Relaxed structures from a DFT study of B on Zr's site in HfZrO4 (P-1)

They can include metastable forms and reference structures, such as a clean host or a free molecule. Learned potentials proposed many of the starting structures, and made any amorphous part.

A periodic cell (BHf24O96Zr23, charge +3), relaxed in r2SCAN:
144
Lattice="4.2063 -10.4216 -5.2528 -4.2767 -10.3946 5.2606 -6.9153 -0.0147 -10.4522" pbc="T T T"
Zr -3.626 -10.707 -14.215
O -2.329 -9.164 -12.973
O -4.274 -11.359 -12.336
O -4.32 -6.133 -12.273
Hf -3.196 -12.889 -11.568
Hf -3.117 -7.597 -11.472
O -4.875 -13.939 -11.259
O -4.781 -8.753 -11.247
O -1.434 -11.735 -10.846
O -6.767 -16.908 -10.604
O -6.689 -11.723 -10.584
O -6.706 -6.529 -10.573
O -6.691 -1.315 -10.55
O -2.025 -9.017 -10.238
O -3.97 -17.309 -9.743
O -3.835 -12.162 -9.707
O -3.917 -6.911 -9.677
Hf -5.697 -18.299 -9.497
Hf -5.613 -13.255 -9.372
Hf -5.617 -8.044 -9.37
Hf -5.573 -2.89 -9.441
Hf -0.575 -7.999 -9.242
Zr -2.727 -15.864 -8.957
Zr -2.708 -10.585 -8.996
Zr -7.9 -15.843 -8.918
Zr -7.833 -10.663 -8.942
Zr -7.843 -5.459 -8.95
Zr -2.704 -5.417 -8.935
O 0.657 -9.543 -8.742
O -4.425 -14.742 -8.641
O -4.418 -9.528 -8.641
O -4.402 -4.313 -8.641
O -1.156 -11.773 -8.062
O -6.244 -11.793 -7.962
O -6.253 -6.581 -7.96
O -6.311 -17.02 -7.947
O -1.147 -6.579 -7.922
O -5.999 -1.426 -7.9
O -6.75 -3.872 -7.757
O -6.743 -14.289 -7.726
O -1.631 -14.29 -7.745
O -6.734 -9.083 -7.722
O -1.623 -9.074 -7.668
O -5.268 -19.915 -7.256
O -3.503 -16.663 -7.097
O -8.581 -11.343 -7.056
O -3.438 -11.305 -7.059
O 1.68 -11.32 -7.082
O -8.596 -6.152 -7.062
O -3.448 -6.122 -7.037
B -5.065 -1.074 -6.865
Zr -0.048 -10.232 -6.769
Zr -5.162 -5.019 -6.751
Zr -5.174 -15.42 -6.747
Zr -5.157 -10.218 -6.742
Hf -2.289 -12.815 -6.355
Hf -7.386 -12.814 -6.325
Hf -7.374 -7.612 -6.332
Hf -2.278 -7.609 -6.273
O 1.146 -8.723 -6.058
O -9.084 -13.928 -6.008
O -3.977 -13.934 -6.023
O -9.055 -8.761 -5.951
O -3.993 -8.7 -6.002
O -3.93 -3.546 -6.01
O -0.725 -11.721 -5.387
O -5.816 -16.879 -5.296
O -5.828 -11.711 -5.318
O -5.826 -6.518 -5.334
O -0.686 -6.5 -5.335
O -1.18 -14.365 -5.131
O -6.314 -14.333 -5.102
O -6.338 -9.169 -5.064
O -1.16 -9.155 -5.091
O -6.269 -3.939 -5.117
O -1.148 -3.93 -5.134
O -3.107 -17.474 -4.596
O 2.099 -12.152 -4.473
O -8.194 -12.08 -4.469
O 2.113 -6.94 -4.49
O -2.989 -1.75 -4.454
O -3.045 -12.165 -4.438
O -3.022 -6.961 -4.406
Hf 0.367 -13.248 -4.164
Hf 0.412 -8.041 -4.154
Hf -4.74 -13.254 -4.141
Hf -4.728 -8.056 -4.136
Hf -4.687 -2.85 -4.139
Zr -1.881 -15.877 -3.743
Zr -6.959 -10.679 -3.696
Zr -1.837 -10.66 -3.717
Zr -1.794 -5.447 -3.708
O 1.561 -14.734 -3.453
O -3.592 -14.789 -3.446
O -3.59 -9.57 -3.411
O 1.666 -9.513 -3.434
O -3.512 -4.317 -3.417
O -8.686 -9.329 -3.212
O -0.292 -16.994 -2.762
O -0.235 -11.785 -2.751
O -5.506 -11.768 -2.687
O -5.32 -6.564 -2.717
O -0.218 -6.588 -2.738
O -0.752 -19.496 -2.495
O -5.862 -14.272 -2.474
O -0.774 -14.297 -2.525
O -0.685 -9.091 -2.5
O -0.708 -3.867 -2.522
O -5.923 -9.077 -2.44
O -2.625 -16.576 -1.877
O -7.966 -11.451 -1.829
O -2.565 -11.326 -1.81
O -2.517 -6.094 -1.798
Zr 0.82 -15.406 -1.569
Zr -4.288 -15.398 -1.491
Zr -4.264 -10.207 -1.49
Zr 0.887 -10.206 -1.529
Zr 0.868 -5.022 -1.536
Zr -4.214 -4.948 -1.516
Hf -1.437 -18.038 -1.112
Hf -1.368 -12.818 -1.093
Hf -1.355 -7.617 -1.095
Hf -6.314 -7.523 -1.109
Hf -1.337 -2.403 -1.117
Hf -6.514 -12.852 -1.032
O -3.08 -13.911 -0.794
O -3.084 -8.695 -0.793
O -3.054 -3.457 -0.801
O -4.948 -11.694 -0.102
O -4.902 -6.474 -0.117
O -0.308 -19.534 0.137
O -0.273 -14.34 0.112
O -5.415 -9.115 0.127
O -0.237 -9.146 0.101
O -0.245 -3.946 0.079
O -2.128 -12.14 0.782
O -2.119 -6.953 0.788
Hf -3.843 -13.217 1.1
Hf -3.808 -8.043 1.12
Zr -6.086 -10.622 1.539
O -2.677 -14.725 1.822
O -2.633 -9.52 1.834
O -4.48 -11.768 2.519
Zr -3.376 -10.211 3.724

A periodic cell (BHf24O96Zr23, charge +2, atomic moments summing to 0.9 μB), relaxed in r2SCAN:
144
Lattice="4.2063 -10.4216 -5.2528 -4.2767 -10.3946 5.2606 -6.9153 -0.0147 -10.4522" pbc="T T T"
Zr -3.599 -10.642 -14.177
O -2.657 -8.988 -13.098
O -4.291 -11.339 -12.315
O -4.309 -6.131 -12.272
Hf -3.158 -12.834 -11.567
Hf -3.103 -7.641 -11.525
O -4.851 -13.916 -11.249
O -4.823 -8.73 -11.23
O -1.422 -11.67 -10.839
O -6.744 -16.922 -10.561
O -6.69 -11.709 -10.571
O -6.707 -6.509 -10.56
O -6.679 -1.297 -10.533
O -2.044 -8.997 -10.219
O -3.966 -17.352 -9.661
O -3.82 -12.139 -9.697
O -3.923 -6.903 -9.669
Hf -5.735 -18.366 -9.382
Hf -5.592 -13.236 -9.367
Hf -5.609 -8.026 -9.355
Hf -5.57 -2.857 -9.403
Hf -0.577 -7.983 -9.238
Zr -2.693 -10.569 -8.99
Zr -2.738 -15.86 -8.942
Zr -7.881 -15.839 -8.904
Zr -7.825 -10.649 -8.925
Zr -7.834 -5.448 -8.926
Zr -2.717 -5.429 -8.938
O 0.655 -9.538 -8.74
O -4.416 -14.725 -8.63
O -4.416 -9.513 -8.625
O -4.397 -4.297 -8.621
O -6.233 -11.772 -7.956
O -1.147 -11.76 -8.049
O -6.263 -16.946 -7.928
O -6.255 -6.563 -7.94
O -1.144 -6.565 -7.913
O -6.016 -1.355 -7.904
O -6.739 -14.264 -7.717
O -1.625 -14.275 -7.73
O -6.736 -9.068 -7.691
O -1.617 -9.059 -7.656
O -6.735 -3.843 -7.736
O -5.017 -20.076 -7.072
O -3.484 -16.632 -7.064
O 1.685 -11.304 -7.066
O -8.577 -11.338 -7.047
O -3.427 -11.291 -7.047
O -8.59 -6.15 -7.017
O -3.45 -6.122 -7.03
B -5.049 -0.853 -6.881
Zr -0.04 -10.214 -6.756
Zr -5.178 -15.41 -6.73
Zr -5.149 -10.203 -6.732
Zr -5.161 -5.01 -6.734
Hf -7.382 -12.806 -6.318
Hf -2.281 -12.802 -6.341
Hf -7.396 -7.619 -6.275
Hf -2.273 -7.596 -6.261
O 1.146 -8.694 -6.062
O -9.082 -13.915 -5.987
O -3.968 -13.915 -6.011
O -3.981 -8.688 -5.984
O -3.91 -3.571 -5.975
O -9.038 -8.802 -5.854
O -0.714 -11.707 -5.372
O -5.812 -16.885 -5.296
O -0.69 -16.886 -5.348
O -5.817 -11.71 -5.316
O -5.838 -6.508 -5.312
O -0.686 -6.486 -5.327
O -1.172 -14.352 -5.113
O -6.31 -14.334 -5.09
O -1.161 -9.143 -5.081
O -6.265 -3.919 -5.104
O -1.133 -3.927 -5.108
O -6.31 -9.166 -5.046
O -3.096 -17.465 -4.573
O -8.183 -12.072 -4.47
O 2.119 -6.937 -4.473
O -2.987 -1.737 -4.451
O -3.037 -12.153 -4.422
O 2.11 -12.148 -4.446
O -3.019 -6.94 -4.393
Hf -4.733 -13.249 -4.133
Hf 0.394 -13.234 -4.145
Hf -4.721 -8.043 -4.118
Hf 0.411 -8.031 -4.145
Hf -4.686 -2.835 -4.137
Zr -1.869 -15.861 -3.722
Zr -6.936 -10.687 -3.686
Zr -1.828 -10.647 -3.704
Zr -1.788 -5.431 -3.688
O 1.592 -9.544 -3.451
O -3.583 -14.778 -3.433
O 1.568 -14.736 -3.425
O -3.583 -9.553 -3.395
O -3.502 -4.292 -3.39
O -8.68 -9.425 -3.115
O -0.28 -16.984 -2.736
O -5.47 -11.762 -2.685
O -0.245 -11.782 -2.736
O -5.314 -6.552 -2.701
O -0.215 -6.576 -2.725
O -0.754 -19.48 -2.503
O -5.853 -14.267 -2.462
O -0.765 -14.291 -2.501
O -0.711 -9.072 -2.479
O -0.696 -3.854 -2.494
O -5.917 -9.068 -2.426
O -2.61 -16.549 -1.853
O -7.928 -11.534 -1.858
O -2.558 -11.31 -1.792
O -2.518 -6.081 -1.779
Zr -4.284 -15.387 -1.477
Zr 0.836 -15.395 -1.529
Zr -4.259 -10.2 -1.476
Zr 0.88 -10.19 -1.521
Zr 0.885 -5.006 -1.518
Zr -4.216 -4.932 -1.5
Hf -1.417 -18.023 -1.096
Hf -1.363 -12.807 -1.079
Hf -1.353 -7.6 -1.075
Hf -6.313 -7.512 -1.093
Hf -1.329 -2.382 -1.079
Hf -6.515 -12.851 -1.028
O -3.078 -13.894 -0.781
O -3.085 -8.68 -0.774
O -3.044 -3.449 -0.781
O -4.945 -11.685 -0.09
O -0.321 -19.533 0.083
O -0.257 -14.332 0.124
O -5.417 -9.109 0.136
O -0.253 -9.13 0.125
O -0.235 -3.933 0.11
O -2.125 -12.125 0.798
O -2.117 -6.938 0.813
Hf -3.838 -13.206 1.12
Hf -3.807 -8.031 1.134
Zr -6.086 -10.616 1.549
O -2.665 -14.713 1.832
O -2.62 -9.491 1.864
O -4.477 -11.753 2.535
Zr -3.373 -10.197 3.739

A periodic cell (BHf12O48Zr11, charge +3), relaxed in HSE06:
72
Lattice="-6.0065 5.1987 -5.2178 -6.0416 -5.2094 -5.2139 -3.3502 0.0228 10.493" pbc="T T T"
O -10.353 0.895 -7.23
O -8.845 -1.057 -7.077
B -10.207 -1.041 -6.837
Hf -7.394 -2.425 -6.271
O -10.759 -1.29 -5.563
O -6.271 -3.883 -5.052
O -6.246 1.307 -5.101
O -11.359 1.46 -4.916
O -8.144 3.412 -4.555
O -8.111 -1.701 -4.43
Hf -9.796 -2.812 -4.088
Hf -9.905 2.471 -3.929
Zr -6.975 -0.18 -3.655
Zr -12.038 -0.107 -3.696
O -8.651 0.94 -3.417
O -10.493 -1.295 -2.771
O -5.379 -1.358 -2.667
O -5.113 3.803 -2.642
O -5.643 -3.942 -2.463
O -5.788 1.329 -2.48
O -10.917 1.391 -2.351
O -2.544 -1.02 -1.851
O -7.622 4.237 -1.909
O -12.781 -0.861 -1.815
O -7.688 -0.888 -1.8
Zr -9.367 0.221 -1.461
Zr -4.215 0.201 -1.487
Zr -14.419 0.294 -1.435
Hf -6.472 2.77 -1.054
Hf -6.438 -2.332 -0.95
O -8.092 -3.522 -0.691
O -2.991 1.627 -0.72
O -8.179 1.719 -0.728
O -10.049 -1.244 -0.078
O -4.871 -1.213 -0.028
O -5.353 1.325 0.165
O -10.495 1.301 0.255
O -12.388 -1.609 0.791
O -7.277 -1.581 0.797
O -7.138 3.577 0.761
Hf -8.939 -2.77 1.146
Hf -8.888 2.436 1.131
Zr -0.947 -0.274 1.497
Zr -11.175 -0.204 1.575
Zr -6.041 -0.147 1.587
O -7.689 -4.18 1.941
O -2.511 0.933 1.875
O -7.718 0.984 1.915
O -12.891 1.13 2.122
O -9.726 -1.286 2.567
O -4.464 -1.277 2.599
O -9.489 3.914 2.572
O -10.026 -3.832 2.816
O -10.092 1.384 2.833
O -4.842 1.376 2.785
O -6.828 -0.918 3.415
Zr -8.473 0.264 3.758
Zr -3.289 0.264 3.773
Hf -5.558 2.875 4.14
Hf -5.566 -2.322 4.231
Hf -10.498 2.939 4.159
O -7.235 1.714 4.501
O -7.209 -3.512 4.622
O -9.16 -1.218 5.154
O -3.976 -1.231 5.182
O -9.092 3.994 5.201
O -4.422 1.319 5.397
O -6.358 -1.583 6.032
Hf -8.093 -2.61 6.29
Hf -7.96 2.346 6.351
Zr -5.087 -0.169 6.811
O -6.769 0.951 7.156

A periodic cell (BHf12O48Zr11, charge +2, net moment 1 μB), relaxed in HSE06:
72
Lattice="-6.0065 5.1987 -5.2178 -6.0416 -5.2094 -5.2139 -3.3502 0.0228 10.493" pbc="T T T"
O -8.811 -1.121 -7.117
O -10.103 0.758 -7.065
B -10.189 -0.822 -6.868
Hf -7.387 -2.433 -6.288
O -10.756 -1.217 -5.571
O -6.28 -3.907 -5.123
O -6.24 1.296 -5.086
O -11.361 1.472 -4.903
O -8.145 3.392 -4.55
O -8.105 -1.706 -4.436
Hf -9.807 -2.807 -4.107
Hf -4.793 -2.716 -4.12
Hf -9.892 2.488 -3.929
Zr -6.96 -0.189 -3.66
Zr -12.006 -0.107 -3.699
O -8.649 0.928 -3.418
O -10.478 -1.294 -2.77
O -5.336 -1.298 -2.671
O -5.13 3.886 -2.667
O -5.985 -3.781 -2.593
O -5.78 1.371 -2.481
O -10.91 1.385 -2.338
O -7.646 4.254 -1.9
O -2.529 -0.994 -1.833
O -12.782 -0.871 -1.827
O -7.666 -0.888 -1.805
Zr -9.338 0.233 -1.46
Zr -4.221 0.21 -1.483
Zr -14.421 0.29 -1.452
Hf -6.437 2.826 -1.076
Hf -6.421 -2.387 -1.013
O -8.127 -3.522 -0.7
O -2.993 1.635 -0.728
O -8.15 1.736 -0.735
O -10.037 -1.248 -0.088
O -4.872 -1.218 -0.04
O -5.361 1.331 0.156
O -10.462 1.292 0.257
O -12.379 -1.607 0.778
O -7.277 -1.597 0.794
O -7.126 3.585 0.759
Hf -8.93 -2.784 1.127
Hf -8.87 2.438 1.128
Zr -0.908 -0.191 1.538
Zr -11.143 -0.221 1.574
Zr -6.055 -0.169 1.57
O -2.596 0.888 1.839
O -7.668 -4.173 1.945
O -7.728 0.969 1.918
O -12.877 1.03 2.177
O -9.693 -1.292 2.565
O -4.487 -1.285 2.598
O -9.486 3.908 2.57
O -10.024 -3.838 2.784
O -4.88 1.377 2.779
O -10.1 1.37 2.852
O -6.83 -0.925 3.437
Zr -8.475 0.256 3.781
Zr -3.325 0.262 3.759
Hf -5.559 2.873 4.135
Hf -10.505 2.939 4.182
Hf -5.594 -2.345 4.261
O -7.251 1.726 4.505
O -7.199 -3.569 4.69
O -9.148 -1.248 5.172
O -3.996 -1.241 5.179
O -9.092 3.995 5.206
O -4.445 1.306 5.387
O -6.365 -1.645 6.084
Hf -7.962 2.378 6.372
Zr -5.11 -0.19 6.809
O -6.775 0.949 7.143

A periodic cell (BHf12O48Zr11, charge +1), relaxed in HSE06:
72
Lattice="-6.0065 5.1987 -5.2178 -6.0416 -5.2094 -5.2139 -3.3502 0.0228 10.493" pbc="T T T"
O -8.796 -1.199 -7.145
O -9.952 0.758 -6.909
B -10.131 -0.73 -6.827
Hf -7.38 -2.437 -6.299
O -10.731 -1.214 -5.542
O -6.256 -3.928 -5.185
O -6.236 1.292 -5.073
O -11.401 1.469 -4.892
O -8.165 3.363 -4.56
O -8.105 -1.713 -4.44
Hf -9.81 -2.815 -4.114
Hf -4.792 -2.768 -4.083
Hf -9.894 2.472 -3.949
Zr -6.952 -0.204 -3.668
Zr -11.997 -0.111 -3.691
O -8.652 0.909 -3.417
O -10.476 -1.307 -2.76
O -6.148 -3.673 -2.706
O -5.306 -1.278 -2.681
O -5.128 3.946 -2.642
O -5.775 1.399 -2.478
O -10.903 1.367 -2.33
O -7.648 4.27 -1.891
O -2.523 -0.982 -1.837
O -12.789 -0.882 -1.837
O -7.651 -0.889 -1.811
Zr -9.32 0.233 -1.454
Zr -4.223 0.212 -1.484
Zr -14.431 0.284 -1.466
Hf -6.412 -2.426 -1.061
Hf -6.413 2.862 -1.083
O -8.147 -3.523 -0.716
O -2.983 1.617 -0.72
O -8.137 1.745 -0.738
O -10.04 -1.247 -0.093
O -4.873 -1.231 -0.055
O -5.365 1.328 0.149
O -10.448 1.296 0.266
O -12.385 -1.591 0.763
O -7.285 -1.597 0.781
O -7.121 3.591 0.757
Hf -8.934 -2.776 1.115
Hf -8.863 2.435 1.13
Zr -11.171 -0.204 1.603
Zr -6.061 -0.186 1.554
Zr -0.879 -0.118 1.57
O -2.662 0.841 1.817
O -7.668 -4.169 1.944
O -7.724 0.966 1.919
O -12.876 1.016 2.214
O -9.683 -1.284 2.558
O -4.498 -1.307 2.586
O -9.491 3.906 2.567
O -10.027 -3.834 2.76
O -4.906 1.372 2.777
O -10.087 1.372 2.867
O -6.832 -0.935 3.435
Zr -3.345 0.254 3.745
Zr -8.475 0.252 3.792
Hf -5.562 2.873 4.136
Hf -10.522 2.935 4.2
Hf -5.6 -2.358 4.269
O -7.26 1.73 4.514
O -7.184 -3.598 4.706
O -9.149 -1.257 5.173
O -3.998 -1.243 5.173
O -9.101 3.991 5.214
O -4.456 1.306 5.377
O -6.362 -1.648 6.085
Hf -7.968 2.41 6.389
Zr -5.122 -0.191 6.804
O -6.778 0.964 7.142

A periodic cell (BHf12O48Zr11, charge -1), relaxed in HSE06:
72
Lattice="-6.0065 5.1987 -5.2178 -6.0416 -5.2094 -5.2139 -3.3502 0.0228 10.493" pbc="T T T"
B -9.097 0.621 -7.014
O -8.494 -0.613 -6.935
Hf -7.39 -2.398 -6.279
Hf -7.306 2.865 -6.299
O -9.033 1.598 -6.057
O -6.308 -3.922 -5.181
O -11.018 -1.38 -5.179
O -6.255 1.263 -5.084
O -11.492 1.374 -4.94
O -8.142 3.446 -4.479
O -8.112 -1.755 -4.407
Hf -9.885 -2.785 -4.12
Hf -4.769 -2.84 -4.079
Hf -9.863 2.342 -4.112
Zr -12.015 -0.225 -3.701
Zr -6.919 -0.244 -3.665
O -8.622 0.869 -3.383
O -5.493 3.739 -2.79
O -6.024 -3.772 -2.651
O -10.459 -1.348 -2.656
O -5.296 -1.335 -2.706
O -5.817 1.287 -2.457
O -10.912 1.322 -2.405
O -12.814 -0.919 -1.795
O -7.644 -0.928 -1.805
O -2.527 -0.883 -1.807
O -7.716 4.3 -1.816
Zr -14.504 0.237 -1.49
Zr -9.317 0.214 -1.484
Zr -4.264 0.206 -1.492
Hf -6.431 -2.495 -1.088
Hf -6.421 2.879 -1.073
O -3.089 1.802 -0.851
O -8.213 -3.517 -0.758
O -8.154 1.711 -0.743
O -10.043 -1.276 -0.08
O -4.898 -1.305 -0.113
O -5.371 1.215 0.136
O -10.481 1.262 0.183
O -7.29 -1.67 0.792
O -7.311 3.588 0.787
O -12.375 -1.666 0.883
Hf -8.943 -2.834 1.112
Hf -8.906 2.411 1.119
Zr -6.051 -0.251 1.52
Zr -11.097 -0.229 1.502
Zr -0.907 -0.212 1.561
O -2.698 0.831 1.789
O -7.735 -4.252 1.907
O -7.738 0.907 1.876
O -12.78 0.98 2.167
O -4.51 -1.377 2.501
O -9.654 -1.334 2.536
O -9.579 3.894 2.527
O -10.086 -3.832 2.762
O -10.037 1.381 2.792
O -4.979 1.354 2.763
O -6.828 -0.942 3.443
Zr -3.38 0.221 3.693
Zr -8.477 0.253 3.764
Hf -5.609 -2.401 4.193
Hf -5.579 2.828 4.158
O -7.286 1.727 4.486
O -7.239 -3.606 4.634
O -4.065 -1.275 5.118
O -9.124 3.964 5.135
O -9.137 -1.271 5.173
O -4.493 1.276 5.372
O -6.359 -1.725 6.084
Hf -8.067 2.398 6.399
Zr -5.171 -0.211 6.778
O -6.853 0.906 7.088

A periodic cell (BHf12O48Zr11, net moment 1 μB), relaxed in HSE06:
72
Lattice="-6.0065 5.1987 -5.2178 -6.0416 -5.2094 -5.2139 -3.3502 0.0228 10.493" pbc="T T T"
B -9.094 0.643 -7.02
O -8.515 -0.601 -6.931
Hf -7.41 -2.392 -6.281
Hf -7.296 2.866 -6.292
O -9.028 1.615 -6.062
O -6.321 -3.913 -5.172
O -11.138 -1.373 -5.198
O -6.255 1.259 -5.093
O -11.471 1.376 -4.929
O -8.131 3.454 -4.472
O -8.157 -1.743 -4.416
Hf -4.764 -2.835 -4.076
Hf -9.843 2.362 -4.11
Zr -6.934 -0.253 -3.677
Zr -12.037 -0.117 -3.623
O -8.625 0.877 -3.375
O -5.486 3.718 -2.787
O -10.48 -1.351 -2.688
O -5.305 -1.34 -2.706
O -6.015 -3.781 -2.642
O -5.83 1.257 -2.474
O -10.916 1.326 -2.385
O -12.811 -0.878 -1.76
O -7.653 -0.942 -1.809
O -2.506 -0.872 -1.8
O -7.728 4.278 -1.821
Zr -14.524 0.249 -1.461
Zr -9.324 0.188 -1.49
Zr -4.257 0.193 -1.496
Hf -6.492 2.803 -1.177
Hf -6.434 -2.499 -1.083
O -8.21 -3.532 -0.75
O -3.12 1.818 -0.843
O -8.177 1.712 -0.749
O -10.05 -1.284 -0.091
O -4.899 -1.303 -0.11
O -5.369 1.219 0.132
O -10.465 1.261 0.198
O -7.292 -1.682 0.795
O -7.134 3.518 0.809
O -12.373 -1.677 0.882
Hf -8.961 -2.821 1.106
Hf -8.902 2.389 1.135
Hf -3.825 2.355 1.128
Zr -6.056 -0.261 1.52
Zr -11.114 -0.232 1.499
Zr -0.886 -0.212 1.566
O -2.685 0.833 1.799
O -7.757 -4.254 1.913
O -7.741 0.893 1.868
O -12.772 0.996 2.162
O -4.506 -1.376 2.512
O -9.669 -1.327 2.537
O -9.544 3.892 2.525
O -10.094 -3.825 2.767
O -4.966 1.344 2.765
O -10.027 1.39 2.782
O -6.822 -0.94 3.448
Zr -3.385 0.212 3.714
Zr -8.48 0.24 3.764
Hf -5.606 -2.391 4.215
Hf -5.592 2.829 4.15
O -7.295 1.734 4.469
O -7.245 -3.589 4.632
O -4.028 -1.28 5.14
O -9.122 3.973 5.147
O -9.158 -1.277 5.176
O -4.5 1.276 5.369
O -6.349 -1.715 6.089
Hf -8.054 2.385 6.384
Zr -5.162 -0.204 6.785
O -6.855 0.901 7.09

A periodic cell (BHf12O48Zr11, net moment 1 μB), relaxed in HSE06:
72
Lattice="-6.0065 5.1987 -5.2178 -6.0416 -5.2094 -5.2139 -3.3502 0.0228 10.493" pbc="T T T"
O -8.776 -1.026 -7.012
B -10.071 -0.62 -6.544
Hf -7.362 -2.407 -6.294
O -9.891 0.782 -6.272
O -10.76 -1.297 -5.413
O -6.26 -3.92 -5.173
O -6.247 1.303 -5.079
O -11.509 1.405 -4.916
O -8.177 3.321 -4.569
O -8.09 -1.748 -4.395
Hf -9.798 -2.848 -4.093
Hf -9.901 2.397 -4.031
Zr -12.036 -0.161 -3.654
Zr -6.929 -0.211 -3.68
O -8.654 0.88 -3.414
O -6.064 -3.701 -2.66
O -10.481 -1.346 -2.722
O -5.302 -1.285 -2.708
O -5.137 3.968 -2.555
O -5.774 1.398 -2.478
O -10.923 1.347 -2.387
O -2.516 -0.983 -1.841
O -7.629 -0.865 -1.788
O -7.629 4.278 -1.848
O -12.76 -0.813 -1.741
Zr -9.332 0.231 -1.466
Zr -4.212 0.193 -1.497
Hf -6.437 -2.423 -1.087
Hf -6.4 2.843 -1.072
O -8.205 -3.464 -0.768
O -8.135 1.743 -0.758
O -3.002 1.658 -0.758
O -4.881 -1.285 -0.094
O -10.037 -1.237 -0.093
O -5.349 1.276 0.147
O -10.447 1.32 0.183
O -7.268 -1.651 0.827
O -7.114 3.516 0.806
O -12.311 -1.729 0.852
Hf -8.972 -2.754 1.126
Hf -8.885 2.423 1.111
Zr -6.057 -0.2 1.545
Zr -11.266 -0.12 1.578
Zr -0.785 -0.108 1.627
O -12.864 0.948 1.607
O -7.766 -4.283 1.84
O -2.62 0.812 1.807
O -7.754 0.932 1.873
O -4.477 -1.356 2.535
O -9.674 -1.294 2.587
O -9.485 3.91 2.57
O -10.07 -3.825 2.758
O -10.105 1.399 2.83
O -4.894 1.352 2.767
O -6.752 -0.804 3.457
Zr -8.448 -4.884 3.741
Zr -3.326 0.247 3.734
Zr -8.489 0.251 3.769
Hf -5.584 -2.338 4.202
Hf -5.555 2.848 4.162
Hf -10.508 2.937 4.216
O -7.343 -3.324 4.377
O -7.309 1.789 4.483
O -9.169 -1.21 5.163
O -3.966 -1.226 5.158
O -9.086 4.004 5.246
O -4.476 1.304 5.368
O -6.322 -1.642 6.043
Hf -8.066 -2.771 6.37
Hf -7.968 2.431 6.414
Zr -5.113 -0.193 6.789
O -6.809 0.916 7.113

A periodic cell (BHf12O48Zr11, charge +3), relaxed in DD-RSH-CAM:
72
Lattice="-6.0065 5.1987 -5.2178 -6.0416 -5.2094 -5.2139 -3.3502 0.0228 10.493" pbc="T T T"
O -10.358 0.865 -7.249
O -8.863 -1.088 -7.102
B -10.213 -1.064 -6.854
Hf -7.397 -2.432 -6.271
O -10.759 -1.312 -5.59
O -6.265 -3.879 -5.054
O -6.23 1.308 -5.093
O -11.356 1.465 -4.898
O -8.145 3.423 -4.566
O -8.116 -1.687 -4.446
Hf -9.79 -2.811 -4.084
Hf -9.896 2.477 -3.922
Zr -12.051 -0.102 -3.684
Zr -6.975 -0.181 -3.647
O -8.637 0.952 -3.396
O -10.509 -1.287 -2.783
O -5.387 -1.36 -2.668
O -5.127 3.798 -2.653
O -5.623 -3.951 -2.47
O -5.774 1.316 -2.469
O -10.898 1.396 -2.342
O -2.542 -1.015 -1.86
O -7.629 4.23 -1.921
O -12.793 -0.863 -1.824
O -7.697 -0.898 -1.812
Zr -9.36 0.223 -1.459
Zr -4.208 0.199 -1.484
Zr -14.417 0.303 -1.434
Hf -6.472 2.766 -1.059
Hf -6.439 -2.335 -0.947
O -8.084 -3.534 -0.675
O -2.982 1.609 -0.7
O -8.172 1.707 -0.707
O -10.061 -1.242 -0.086
O -4.881 -1.211 -0.03
O -5.345 1.327 0.174
O -10.487 1.3 0.265
O -7.14 3.591 0.744
O -12.395 -1.601 0.773
O -7.282 -1.57 0.785
Hf -8.938 -2.769 1.146
Hf -8.888 2.437 1.136
Zr -0.949 -0.268 1.499
Zr -11.185 -0.205 1.569
Zr -6.046 -0.144 1.589
O -2.501 0.941 1.892
O -7.709 0.995 1.93
O -7.682 -4.166 1.956
O -12.896 1.134 2.139
O -9.745 -1.28 2.56
O -4.474 -1.272 2.594
O -9.499 3.919 2.57
O -10.015 -3.833 2.815
O -10.077 1.382 2.842
O -4.829 1.376 2.793
O -6.835 -0.921 3.405
Zr -8.47 0.266 3.761
Zr -3.285 0.267 3.774
Hf -5.563 2.877 4.133
Hf -5.571 -2.318 4.232
Hf -10.501 2.939 4.154
O -7.229 1.706 4.511
O -7.206 -3.513 4.63
O -9.167 -1.217 5.15
O -3.983 -1.232 5.177
O -9.105 4 5.192
O -4.411 1.319 5.403
O -6.362 -1.574 6.025
Hf -8.094 -2.606 6.29
Hf -7.952 2.343 6.354
Zr -5.092 -0.167 6.81
O -6.761 0.959 7.169
